Relaxed structures from a DFT study of interstitial H in amorphous Ga-Zn oxide (Ga:Zn = 2:1)

They can include metastable forms and reference structures, such as a clean host or a free molecule. Learned potentials proposed many of the starting structures, and made any amorphous part.

A periodic cell (Ga48HO96Zn24, charge +1), relaxed in r2SCAN:
169
Lattice="12.9388 0 0 0 12.9388 0 0 0 12.9388" pbc="T T T"
O 10.189 12.413 0.001
Zn 0.479 2.939 0.069
O 7.456 1.198 0.165
O 1.319 8.824 0.155
Ga 5.458 4.497 0.293
O 8.928 4.743 0.403
O 3.727 5.282 0.388
O 4.288 8.252 0.402
Zn 3.749 12.668 0.505
Ga 9.132 0.796 0.781
O 6.976 9.348 0.903
Ga 5.192 9.775 0.901
O 11.775 10.114 1.059
O 6.107 5.95 1.179
Ga 9.984 6.066 1.171
Ga 1.016 7.375 1.208
O 5.284 2.997 1.301
O 10.314 2.074 1.446
O 1.86 12.46 1.375
Ga 6.227 1.454 1.501
Ga 4.386 6.824 1.558
Ga 10.569 11.529 1.623
H 3.026 4.346 1.675
O 9.728 7.786 1.706
O 4.979 0.182 1.846
O 0.373 2.575 1.938
O 12.043 12.6 2.229
Ga 11.833 1.512 2.292
O 2.513 7.082 2.284
O 12.5 7.452 2.286
Ga 11.207 8.818 2.325
Zn 8.238 8.89 2.278
O 9.049 12.641 2.302
O 10.698 5.015 2.491
O 2.881 3.94 2.562
O 4.783 9.989 2.657
O 9.793 10.183 2.69
Ga 0.788 11.989 2.814
Zn 6.583 5.61 3.038
O 7.123 1.454 3.181
Zn 4.49 3.191 3.21
Ga 1.197 3.59 3.215
O 1.151 10.166 3.161
O 5.071 6.92 3.296
Zn 3.043 10.208 3.267
Zn 11.966 6.107 3.622
O 8.258 6.201 3.725
Ga 7.827 12.71 3.656
O 0.734 5.251 3.755
Zn 4.73 12.878 3.778
Ga 9.484 4.873 3.902
O 5.96 4.106 4.042
Ga 1.998 6.564 3.963
O 11.739 1.823 4.127
O 7.499 9.07 4.055
O 11.543 9.085 4.226
Ga 5.909 9.982 4.164
O 6.387 11.767 4.244
O 3.331 11.739 4.382
Zn 9.916 1.758 4.458
O 0.82 12.715 4.524
O 4.763 1.752 4.601
O 8.827 3.287 4.565
Zn 9.864 9.998 4.605
Ga 6.652 2.552 4.662
Ga 0.367 9.328 4.663
O 1.435 2.789 4.849
O 8.913 0.283 5.066
O 10.779 5.598 5.072
Ga 4.794 7.182 5.058
Zn 7.79 7.486 5.115
O 1.128 7.702 5.141
Ga 0.266 1.349 5.219
O 4.721 9.046 5.288
O 3.222 6.206 5.354
Ga 2.184 11.818 5.814
O 0.897 10.435 6.044
O 6.232 6.781 6.102
O 9.108 10.649 6.158
Zn 3.771 1.712 6.253
O 7.085 2.292 6.433
Ga 9.915 6.186 6.526
O 9.259 7.906 6.466
Zn 8.776 3.276 6.61
Ga 1.202 3.585 6.57
O 2.144 0.585 6.682
Ga 9.044 12.41 6.687
O 12.762 2.293 6.819
O 8.391 5.139 6.768
Ga 2.096 6.623 6.808
O 0.69 5.322 7.04
O 2.944 3.298 7.098
O 3.451 11.094 7.149
Zn 4.186 9.333 7.155
Ga 6.78 5.717 7.488
Ga 9.22 9.419 7.529
O 10.624 12.753 7.494
Zn 0.952 9.379 7.626
O 2.476 8.219 7.703
O 4.868 0.902 7.756
O 7.569 12.616 7.8
Ga 6.658 1.318 7.917
O 9.867 2.467 7.879
Ga 11.456 1.475 8.004
O 10.707 5.638 8.093
O 5.697 4.46 8.262
O 3.075 5.842 8.307
O 12.742 7.79 8.286
O 12.813 0.135 8.443
Ga 3.852 4.194 8.418
Ga 12.495 6.001 8.415
Ga 4.137 12.265 8.364
Ga 1.554 0.736 8.455
O 4.94 8.195 8.543
O 10.681 10.004 8.481
O 7.755 9.761 8.572
Ga 11.667 11.64 8.729
O 7.627 6.662 8.87
O 0.178 10.354 9.117
Ga 3.421 7.458 9.234
Ga 7.255 11.407 9.2
Ga 9.35 6.162 9.329
Zn 6.682 8.282 9.285
O 1.543 2.266 9.484
Ga 11.794 8.859 9.46
O 5.389 11.435 9.471
O 2.67 12.573 9.451
O 7.195 2.03 9.568
O 11.545 2.131 9.813
Zn 9.593 2.924 9.751
O 10.303 7.614 9.89
Zn 6.081 3.546 10.01
O 4.1 3.285 10.066
O 12.857 5.297 10.075
Zn 1.753 10.963 10.125
Zn 0.057 3.326 10.239
O 9.08 4.7 10.412
O 3.181 9.601 10.441
O 10.995 12.18 10.385
O 7.921 12.065 10.738
Ga 2.782 2.272 10.872
O 2.945 6.835 10.915
Ga 4.819 10.362 10.887
O 6.225 9.162 10.995
Zn 7.782 0.993 11.133
Ga 11.244 0.846 11.234
O 11.892 8.968 11.317
Zn 9.589 11.305 11.389
O 9.631 1.832 11.583
O 6.42 4.467 11.665
Ga 10.208 8.049 11.701
O 1.844 3.657 11.776
Ga 12.338 5.623 11.843
O 0.813 11.35 11.805
Ga 8.029 5.33 11.856
O 8.314 7.144 11.859
Ga 2.478 5.401 11.971
Zn 2.881 8.492 12.026
O 9.212 9.558 12.022
O 2.748 0.889 12.112
O 11.923 3.873 12.192
Ga 7.538 8.8 12.201
O 12.718 1.157 12.356
Ga 12.883 9.917 12.544
O 11.013 6.613 12.592
O 4.602 11.042 12.613
Ga 1.159 12.927 12.652
Zn 10.192 3.341 12.876
O 0.923 6.009 12.854

A periodic cell (Ga48O96Zn24), relaxed in HSE06:
168
Lattice="12.9388 0 0 0 12.9388 0 0 0 12.9388" pbc="T T T"
Zn 10.227 3.355 0.027
O 10.194 12.393 0.019
Zn 0.51 2.965 0.098
O 1.308 8.782 0.14
O 7.481 1.192 0.194
O 3.848 5.384 0.168
Ga 5.476 4.498 0.269
O 4.338 8.287 0.312
O 8.975 4.777 0.411
Zn 3.757 12.698 0.504
Ga 9.162 0.788 0.785
O 6.984 9.349 0.879
Ga 5.209 9.796 0.876
O 11.78 10.098 1.069
O 6.141 5.937 1.194
Ga 10.089 6.059 1.217
Ga 1.009 7.35 1.245
O 5.3 3 1.283
Ga 4.413 6.812 1.408
O 1.874 12.446 1.38
Ga 6.254 1.471 1.518
O 10.363 2.03 1.468
Ga 10.589 11.515 1.631
O 9.754 7.787 1.69
O 4.985 0.22 1.847
O 0.454 2.528 1.956
O 2.582 7.064 2.153
Zn 8.26 8.888 2.244
O 12.087 12.562 2.213
Ga 11.898 1.475 2.29
O 12.518 7.464 2.339
Ga 11.222 8.801 2.328
O 9.065 12.646 2.313
O 10.799 4.963 2.45
O 4.794 9.931 2.636
O 9.783 10.187 2.686
O 2.923 4.151 2.847
Ga 0.823 11.946 2.826
Zn 6.614 5.541 3.045
Zn 4.489 3.217 3.15
O 7.132 1.456 3.212
Ga 1.211 3.579 3.246
O 1.176 10.126 3.206
O 4.827 6.618 3.295
Zn 3.067 10.122 3.307
Ga 2.648 5.866 3.555
O 8.293 6.153 3.722
Ga 7.841 12.711 3.657
O 0.866 5.282 3.762
Zn 4.722 12.85 3.757
Ga 9.674 4.942 3.872
O 5.984 4.046 4.049
O 7.455 9.007 4.003
O 11.748 1.721 4.115
Zn 12.39 6.504 4.139
Ga 5.919 9.973 4.136
O 11.546 9.148 4.212
O 6.401 11.749 4.21
Zn 9.908 1.77 4.387
O 3.332 11.705 4.361
O 0.835 12.683 4.527
O 4.729 1.714 4.599
O 9.03 3.383 4.606
Zn 9.89 10.042 4.6
Ga 6.537 2.474 4.705
Ga 0.364 9.318 4.712
O 1.368 2.753 4.881
Ga 4.779 7.176 5.039
O 8.922 0.291 5.059
O 10.846 5.784 5.079
Zn 7.815 7.449 5.083
Ga 0.247 1.304 5.233
O 4.708 9.028 5.233
O 3.166 6.29 5.308
O 0.711 7.623 5.336
Ga 2.202 11.801 5.806
O 6.224 6.765 6.057
O 0.937 10.426 6.065
O 9.099 10.669 6.147
Zn 3.728 1.691 6.25
O 7.107 2.282 6.429
Ga 9.911 6.216 6.535
O 9.223 7.925 6.479
Zn 8.805 3.301 6.575
Ga 1.158 3.567 6.577
Ga 1.861 6.701 6.572
O 2.122 0.552 6.683
Ga 9.04 12.43 6.682
O 12.735 2.251 6.833
O 8.398 5.164 6.8
O 0.6 5.283 7.028
O 2.901 3.256 7.091
Zn 4.133 9.306 7.123
O 3.504 11.103 7.116
Ga 6.769 5.731 7.471
Ga 9.192 9.441 7.523
O 10.612 12.754 7.504
O 2.434 8.184 7.604
Zn 0.903 9.347 7.646
O 4.872 0.894 7.728
O 7.57 12.63 7.798
Ga 6.653 1.326 7.922
O 9.847 2.479 7.905
Ga 11.428 1.477 8.019
O 10.682 5.688 8.11
O 5.666 4.488 8.243
O 2.976 5.782 8.183
Ga 1.528 0.732 8.447
Ga 3.818 4.194 8.371
Ga 12.479 5.99 8.432
O 12.739 7.777 8.373
Ga 4.136 12.269 8.356
O 12.789 0.137 8.471
O 4.87 8.165 8.521
O 7.718 9.785 8.548
O 10.662 10.009 8.472
Ga 11.647 11.644 8.748
O 7.586 6.692 8.858
Ga 3.35 7.331 9.09
O 0.151 10.361 9.124
Ga 7.245 11.428 9.201
Ga 9.308 6.204 9.327
Zn 6.614 8.309 9.256
O 2.66 12.577 9.42
O 1.531 2.249 9.486
Ga 11.757 8.868 9.48
O 5.389 11.475 9.48
O 7.135 2.025 9.58
O 11.542 2.139 9.827
Zn 9.639 2.975 9.774
O 10.26 7.648 9.9
O 4.079 3.286 10.026
Zn 6.053 3.576 9.997
O 12.821 5.275 10.082
Zn 1.722 10.995 10.145
Zn 0.067 3.319 10.264
O 9.079 4.735 10.401
O 10.98 12.2 10.395
O 3.17 9.716 10.496
O 7.928 12.091 10.724
O 2.848 6.851 10.807
Ga 2.775 2.281 10.861
Ga 4.814 10.413 10.903
O 6.225 9.211 10.969
Zn 7.792 1.021 11.139
Ga 11.248 0.861 11.246
O 11.86 8.993 11.328
Zn 9.576 11.315 11.402
O 9.644 1.839 11.617
O 6.479 4.43 11.673
Ga 10.192 8.049 11.717
O 1.84 3.667 11.753
O 8.293 7.151 11.835
O 0.782 11.357 11.832
Ga 8.064 5.333 11.879
Ga 2.467 5.422 11.931
Ga 12.344 5.616 11.853
Zn 2.864 8.475 11.966
O 9.195 9.56 12.013
O 2.737 0.896 12.105
O 11.94 3.87 12.222
Ga 7.524 8.804 12.171
O 12.724 1.165 12.368
O 11.024 6.62 12.58
Ga 12.888 9.894 12.558
O 4.665 11.104 12.628
Ga 1.153 12.927 12.671
O 0.928 6.009 12.84

A periodic cell (Ga48HO96Zn24, charge +1), relaxed in r2SCAN:
169
Lattice="12.9388 0 0 0 12.9388 0 0 0 12.9388" pbc="T T T"
Zn 0.496 2.968 0.06
O 10.085 12.368 0.116
O 7.484 1.189 0.233
O 1.323 8.838 0.179
Ga 5.459 4.498 0.319
O 8.937 4.755 0.418
O 3.731 5.29 0.416
O 4.296 8.248 0.415
Zn 3.751 12.669 0.504
Ga 9.153 0.825 0.876
O 6.975 9.368 0.906
Ga 5.186 9.779 0.911
O 11.781 10.126 1.091
O 6.115 5.948 1.202
Ga 9.986 6.078 1.196
Ga 1.02 7.391 1.236
O 5.278 2.994 1.323
O 10.364 2.122 1.42
O 1.886 12.482 1.39
Ga 6.217 1.451 1.532
Ga 4.396 6.831 1.583
H 3.049 4.375 1.706
O 9.729 7.804 1.734
Ga 10.62 11.559 1.695
O 4.98 0.166 1.854
O 0.428 2.604 1.93
Ga 11.89 1.541 2.25
O 12.115 12.629 2.202
O 2.523 7.114 2.311
O 12.502 7.474 2.312
Ga 11.203 8.835 2.343
Zn 8.234 8.908 2.275
O 10.714 5.026 2.503
O 2.904 3.987 2.602
O 9.224 12.87 2.558
O 4.779 9.966 2.673
O 9.754 10.242 2.698
Ga 0.844 12.018 2.852
Zn 6.594 5.6 3.059
O 7.09 1.436 3.219
Zn 4.49 3.189 3.24
Ga 1.214 3.625 3.225
O 1.15 10.183 3.183
O 5.087 6.921 3.319
Zn 3.044 10.178 3.3
Zn 11.964 6.122 3.641
O 8.277 6.18 3.734
Ga 7.799 12.704 3.744
O 0.738 5.279 3.765
Zn 4.704 12.875 3.784
Ga 9.502 4.844 3.914
Ga 1.992 6.596 3.988
Zn 9.806 1.621 4.14
O 11.681 1.84 4.074
O 5.959 4.104 4.068
O 7.523 9.066 4.071
O 11.522 9.13 4.229
Ga 5.912 9.946 4.172
O 6.357 11.739 4.244
O 3.275 11.76 4.364
O 8.848 3.238 4.52
O 4.753 1.744 4.625
Zn 9.819 10.003 4.614
O 0.795 12.75 4.562
Ga 6.643 2.55 4.699
Ga 0.351 9.353 4.68
O 1.399 2.799 4.853
O 10.786 5.592 5.088
Ga 4.803 7.167 5.083
Zn 7.809 7.465 5.12
O 8.807 0.351 5.176
Ga 0.174 1.393 5.179
O 1.114 7.73 5.157
O 4.719 9.034 5.301
O 3.215 6.221 5.376
Ga 2.174 11.844 5.837
O 6.249 6.768 6.114
O 0.888 10.457 6.065
O 9.114 10.666 6.188
Zn 3.792 1.712 6.294
O 7.063 2.345 6.476
Zn 8.835 3.223 6.533
Ga 9.916 6.176 6.54
O 9.27 7.906 6.481
Ga 1.204 3.575 6.583
O 2.188 0.582 6.738
O 8.412 5.099 6.748
Ga 9.062 12.427 6.74
O 12.751 2.288 6.819
Ga 2.104 6.618 6.843
O 2.953 3.315 7.102
O 0.696 5.318 7.062
O 3.473 11.107 7.143
Zn 4.184 9.341 7.17
Ga 6.812 5.681 7.482
Ga 9.227 9.423 7.549
O 10.659 12.742 7.52
Zn 0.944 9.386 7.637
O 2.47 8.224 7.725
O 4.896 0.915 7.798
O 9.842 2.428 7.878
O 7.59 12.631 7.859
Ga 6.688 1.338 7.951
Ga 11.458 1.484 8.012
O 10.71 5.632 8.109
O 5.706 4.466 8.286
O 3.085 5.85 8.335
O 12.727 7.807 8.285
Ga 3.862 4.2 8.432
Ga 12.494 6.016 8.423
Ga 4.144 12.275 8.374
O 12.814 0.161 8.53
Ga 1.562 0.738 8.487
O 10.669 10.017 8.53
O 4.94 8.206 8.554
O 7.757 9.761 8.589
Ga 11.671 11.65 8.78
O 7.65 6.656 8.855
O 0.179 10.361 9.141
Ga 7.256 11.403 9.234
Ga 3.424 7.476 9.257
Zn 6.69 8.268 9.279
Ga 9.361 6.157 9.351
O 1.554 2.285 9.493
Ga 11.795 8.865 9.483
O 5.389 11.429 9.482
O 2.682 12.569 9.477
O 7.243 2.05 9.609
Zn 9.517 2.913 9.727
O 11.547 2.195 9.801
O 10.323 7.601 9.916
Zn 6.092 3.551 10.03
O 4.116 3.282 10.074
O 12.877 5.34 10.09
Zn 0.075 3.371 10.23
Zn 1.755 10.968 10.151
O 9.073 4.698 10.434
O 10.995 12.207 10.441
O 3.177 9.592 10.451
O 7.907 12.057 10.782
Ga 2.791 2.284 10.883
O 2.955 6.846 10.937
Ga 4.818 10.353 10.89
O 6.221 9.15 10.995
Ga 11.274 0.915 11.191
Zn 7.809 0.983 11.184
O 11.898 8.977 11.342
Zn 9.586 11.328 11.445
O 9.642 1.836 11.581
O 6.419 4.466 11.692
Ga 10.211 8.056 11.72
O 1.861 3.679 11.778
O 0.815 11.363 11.832
Ga 8.024 5.339 11.878
Ga 12.348 5.652 11.858
O 8.312 7.15 11.873
Ga 2.487 5.419 11.995
Zn 2.881 8.499 12.049
O 9.21 9.56 12.024
O 2.743 0.905 12.125
O 11.94 3.896 12.183
Ga 7.535 8.809 12.202
O 12.709 1.174 12.376
O 11.019 6.628 12.621
Ga 12.885 9.929 12.572
O 4.595 11.037 12.617
Ga 1.155 0.004 12.676
Zn 10.196 3.365 12.834
O 0.931 6.024 12.88

A periodic cell (Ga48HO96Zn24, charge +1), relaxed in HSE06:
169
Lattice="12.9388 0 0 0 12.9388 0 0 0 12.9388" pbc="T T T"
Zn 0.472 2.947 0.08
O 10.166 12.396 0.054
O 7.48 1.197 0.203
O 1.314 8.809 0.161
Ga 5.463 4.511 0.307
O 8.942 4.759 0.404
O 3.727 5.28 0.396
O 4.29 8.26 0.431
Zn 3.76 12.682 0.52
Ga 9.134 0.775 0.843
O 6.986 9.352 0.912
Ga 5.206 9.776 0.92
O 11.782 10.109 1.08
O 6.093 5.954 1.206
Ga 9.989 6.078 1.181
Ga 1.015 7.369 1.22
O 5.312 3.01 1.311
O 1.864 12.484 1.392
Ga 6.244 1.468 1.525
O 10.321 2.063 1.459
Ga 4.384 6.827 1.575
H 3.03 4.337 1.682
O 9.736 7.79 1.735
Ga 10.587 11.525 1.656
O 4.982 0.215 1.861
O 0.367 2.587 1.954
O 12.059 12.603 2.242
Ga 11.841 1.51 2.304
O 2.509 7.072 2.294
O 12.504 7.45 2.298
Ga 11.216 8.817 2.342
Zn 8.248 8.91 2.297
O 9.069 12.651 2.373
O 10.682 5.028 2.509
O 2.882 3.909 2.553
O 4.796 10.001 2.672
O 9.809 10.187 2.718
Ga 0.805 12.006 2.835
Zn 6.573 5.614 3.067
O 7.121 1.459 3.215
Zn 4.497 3.185 3.214
Ga 1.206 3.593 3.224
O 1.167 10.187 3.177
O 5.051 6.917 3.317
Zn 3.059 10.228 3.289
Zn 11.974 6.09 3.627
Ga 7.823 12.721 3.702
O 0.75 5.253 3.761
O 8.247 6.203 3.754
Zn 4.737 12.886 3.791
Ga 9.481 4.891 3.927
Ga 2 6.573 3.978
O 11.728 1.807 4.134
O 5.955 4.1 4.059
O 7.489 9.073 4.066
O 11.571 9.1 4.234
Ga 5.911 9.985 4.18
O 6.387 11.769 4.264
Zn 9.899 1.763 4.448
O 3.324 11.761 4.396
O 0.818 12.729 4.543
O 4.761 1.756 4.625
O 8.843 3.305 4.591
Zn 9.916 10.018 4.633
Ga 6.631 2.552 4.695
Ga 0.39 9.34 4.67
O 1.419 2.8 4.862
O 8.899 0.306 5.109
O 10.773 5.626 5.086
Ga 4.795 7.187 5.076
Zn 7.787 7.501 5.136
O 1.138 7.714 5.147
Ga 0.255 1.362 5.223
O 4.727 9.047 5.305
O 3.219 6.223 5.371
Ga 2.191 11.828 5.833
O 6.228 6.785 6.12
O 0.915 10.438 6.055
O 9.137 10.669 6.177
Zn 3.772 1.714 6.282
O 7.076 2.307 6.461
Ga 9.915 6.206 6.541
O 9.261 7.924 6.487
Zn 8.768 3.292 6.629
Ga 1.202 3.588 6.584
O 2.15 0.585 6.707
Ga 9.049 12.423 6.716
O 12.764 2.297 6.824
O 8.397 5.159 6.797
Ga 2.101 6.622 6.827
O 2.944 3.313 7.108
O 0.696 5.326 7.066
Zn 4.178 9.337 7.17
O 3.465 11.105 7.161
Ga 6.784 5.732 7.507
Ga 9.224 9.439 7.546
O 10.617 12.768 7.534
Zn 0.944 9.382 7.641
O 2.468 8.212 7.727
O 4.872 0.898 7.775
O 7.571 12.627 7.821
Ga 6.656 1.323 7.941
O 9.88 2.492 7.893
Ga 11.459 1.489 8.014
O 10.707 5.672 8.106
O 5.698 4.483 8.284
O 3.08 5.841 8.32
O 12.735 7.803 8.309
Ga 3.859 4.198 8.427
Ga 12.493 6.018 8.43
Ga 4.138 12.268 8.385
O 12.81 0.146 8.452
Ga 1.552 0.732 8.471
O 10.68 10.019 8.504
O 4.928 8.205 8.568
O 7.753 9.783 8.575
Ga 11.666 11.656 8.761
O 7.628 6.686 8.88
O 0.177 10.367 9.133
Ga 3.423 7.447 9.246
Ga 7.253 11.422 9.218
Ga 9.346 6.188 9.339
Zn 6.676 8.307 9.293
O 1.556 2.262 9.492
Ga 11.794 8.877 9.478
O 5.392 11.446 9.495
O 2.667 12.57 9.46
O 7.167 2.026 9.595
O 11.572 2.155 9.814
Zn 9.627 2.955 9.764
O 10.307 7.627 9.907
Zn 6.076 3.557 10.03
O 4.096 3.292 10.073
O 12.846 5.311 10.088
Zn 0.087 3.347 10.243
Zn 1.752 10.967 10.157
O 9.076 4.724 10.413
O 11.01 12.198 10.42
O 3.193 9.627 10.481
O 7.929 12.076 10.746
Ga 2.784 2.279 10.883
O 2.948 6.835 10.927
Ga 4.829 10.377 10.914
O 6.234 9.177 11.014
Ga 11.263 0.88 11.223
Zn 7.801 1.003 11.155
O 11.894 8.981 11.331
Zn 9.588 11.325 11.421
O 9.648 1.845 11.57
O 6.427 4.484 11.685
Ga 10.214 8.059 11.712
O 1.84 3.666 11.776
O 0.82 11.351 11.842
Ga 8.038 5.343 11.864
Ga 12.334 5.626 11.858
O 8.317 7.153 11.875
Ga 2.477 5.407 11.987
Zn 2.891 8.494 12.043
O 9.217 9.561 12.027
O 2.75 0.897 12.119
O 11.919 3.884 12.212
Ga 7.547 8.808 12.213
O 12.725 1.161 12.362
O 11.017 6.625 12.604
Ga 12.887 9.914 12.566
O 4.623 11.05 12.641
Ga 1.164 12.934 12.668
Zn 10.187 3.333 12.895
O 0.922 6.009 12.862

A periodic cell (Ga48HO96Zn24, charge +1), relaxed in r2SCAN:
169
Lattice="12.9388 0 0 0 12.9388 0 0 0 12.9388" pbc="T T T"
O 7.482 1.262 0.095
Zn 0.462 2.925 0.073
Ga 5.478 4.534 0.235
O 3.815 5.421 0.165
O 1.325 8.819 0.336
O 8.854 4.86 0.537
O 4.136 8.423 0.49
Zn 3.801 12.743 0.457
Ga 9.228 0.875 0.562
Zn 10.399 3.656 0.767
O 6.945 9.416 0.88
Ga 5.206 9.932 0.893
O 11.741 10.095 1.066
O 6.127 6.015 1.155
Ga 0.835 7.22 1.24
O 5.338 3.065 1.289
Ga 9.927 6.208 1.284
O 1.934 12.405 1.333
Ga 4.415 6.814 1.38
Ga 6.309 1.524 1.452
O 10.381 1.949 1.61
Ga 10.562 11.55 1.59
O 9.682 7.921 1.748
O 5.041 0.256 1.777
O 0.474 2.506 1.956
O 8.972 12.596 2.046
Zn 2.714 9.19 2.113
O 2.459 7.163 2.185
O 12.122 12.497 2.226
Zn 8.219 9.068 2.307
Ga 11.974 1.396 2.356
O 10.699 4.921 2.37
O 12.403 7.427 2.38
Ga 11.199 8.858 2.381
O 4.482 10.053 2.579
O 2.963 4.173 2.822
O 9.788 10.267 2.784
Ga 0.889 11.886 2.771
Zn 6.638 5.581 2.985
O 7.171 1.446 3.162
Zn 4.545 3.268 3.174
Ga 1.256 3.569 3.229
O 1.349 10.103 3.161
O 4.697 6.587 3.271
Ga 7.883 12.658 3.502
Ga 2.684 5.877 3.569
Zn 4.876 0.038 3.693
O 0.871 5.298 3.659
O 8.327 6.168 3.666
H 3.381 11.099 3.74
Ga 9.64 4.897 3.885
O 7.137 8.889 3.863
O 6.072 4.095 4.025
O 6.412 11.708 4.048
Ga 5.689 9.989 4.055
O 11.822 1.648 4.184
Zn 12.428 6.493 4.215
O 11.676 9.261 4.205
Zn 9.964 1.731 4.373
O 3.535 11.77 4.421
O 0.979 12.658 4.455
O 4.807 1.779 4.587
O 9.01 3.315 4.604
Ga 6.695 2.526 4.653
Ga 0.52 9.304 4.662
Zn 10.119 10.216 4.684
O 9.005 0.171 4.914
O 1.417 2.765 4.877
O 10.851 5.739 5.045
Ga 4.772 7.178 5.042
Zn 7.797 7.504 5.012
Ga 0.374 1.253 5.276
O 3.182 6.238 5.347
O 0.755 7.604 5.335
O 4.638 9.01 5.253
Ga 2.238 11.779 5.794
O 6.242 6.757 6.018
O 0.977 10.424 6.043
O 9.079 10.653 6.13
Zn 3.759 1.739 6.206
O 7.2 2.223 6.392
O 9.212 7.916 6.4
Ga 9.89 6.205 6.496
O 2.109 0.57 6.611
Zn 8.87 3.262 6.64
Ga 1.175 3.571 6.582
Ga 1.896 6.682 6.621
Ga 9.013 12.433 6.618
O 8.396 5.122 6.713
O 12.78 2.249 6.854
O 0.595 5.281 7.028
O 2.932 3.279 7.078
Zn 4.146 9.302 7.131
O 3.518 11.108 7.091
Ga 6.789 5.709 7.423
Ga 9.185 9.407 7.492
O 10.582 12.774 7.462
O 2.448 8.204 7.61
Zn 0.9 9.333 7.62
O 4.852 0.904 7.691
O 7.545 12.606 7.744
Ga 6.641 1.319 7.884
Ga 11.445 1.475 8.034
O 9.906 2.537 8.011
O 10.669 5.699 8.077
O 5.682 4.474 8.209
O 2.956 5.802 8.23
Ga 4.153 12.269 8.338
O 12.801 0.1 8.39
Ga 1.536 0.718 8.404
Ga 3.831 4.218 8.372
Ga 12.465 5.965 8.443
O 12.782 7.744 8.399
O 10.685 9.963 8.41
O 4.884 8.167 8.537
O 7.729 9.736 8.55
Ga 11.637 11.62 8.674
O 7.617 6.661 8.822
Ga 3.341 7.377 9.121
O 0.152 10.342 9.096
Ga 7.256 11.4 9.156
Ga 9.333 6.192 9.332
Zn 6.634 8.259 9.271
O 1.589 2.241 9.43
O 5.392 11.427 9.437
O 2.656 12.553 9.387
O 7.078 2.002 9.547
Ga 11.78 8.854 9.479
O 11.619 2.083 9.88
Zn 9.771 2.971 9.943
O 10.284 7.642 9.916
Zn 6.077 3.586 9.982
O 4.086 3.357 10.059
O 12.719 5.21 10.109
Zn 1.715 10.973 10.095
Zn 0.133 3.287 10.205
O 11.015 12.141 10.337
O 9.15 4.748 10.454
O 3.147 9.662 10.473
O 7.922 12.045 10.697
Ga 2.801 2.289 10.838
O 2.802 6.875 10.835
Ga 4.807 10.373 10.86
O 6.182 9.133 10.994
Zn 7.78 0.994 11.053
Ga 11.267 0.767 11.285
O 11.914 8.954 11.344
Zn 9.597 11.311 11.351
O 9.634 1.695 11.6
O 6.477 4.489 11.638
O 1.784 3.658 11.715
Ga 10.194 8.066 11.728
O 0.829 11.312 11.822
Ga 8.096 5.332 11.895
Ga 2.424 5.409 11.91
Ga 12.212 5.556 11.876
O 8.306 7.171 11.857
Zn 2.782 8.483 11.964
O 9.205 9.587 12.038
O 2.771 0.901 12.069
Ga 7.526 8.827 12.186
O 12.769 1.133 12.364
O 11.824 3.869 12.418
Ga 12.881 9.902 12.581
O 4.646 11.133 12.557
Ga 1.202 12.905 12.635
O 10.988 6.658 12.665
O 0.86 6.002 12.796
O 10.339 12.424 12.864
